Relaxed crystal structures

IrAl (P213), relaxed in r2SCAN:
{"group": "P2_13", "cell": {"a": 4.82}, "sites": [["Ir", "4a", 0.1081, 0.1081, 0.1081], ["Al", "4a", 0.4069, 0.4069, 0.4069]]}

SrPt (Fm-3m), relaxed in r2SCAN:
{"group": "Fm-3m", "cell": {"a": 6.117}, "sites": [["Sr", "4a", 0, 0, 0], ["Pt", "4b", 0.5, 0.5, 0.5]]}

RuSn (P213), relaxed in r2SCAN:
{"group": "P2_13", "cell": {"a": 5.156}, "sites": [["Ru", "4a", 0.1114, 0.1114, 0.1114], ["Sn", "4a", 0.4111, 0.4111, 0.4111]]}

RuSn (P213), relaxed in r2SCANh:
{"group": "P2_13", "cell": {"a": 5.138}, "sites": [["Ru", "4a", 0.1119, 0.1119, 0.1119], ["Sn", "4a", 0.4117, 0.4117, 0.4117]]}

TcSb (P213), relaxed in r2SCAN:
{"group": "P2_13", "cell": {"a": 5.248}, "sites": [["Tc", "4a", 0.1272, 0.1272, 0.1272], ["Sb", "4a", 0.4175, 0.4175, 0.4175]]}
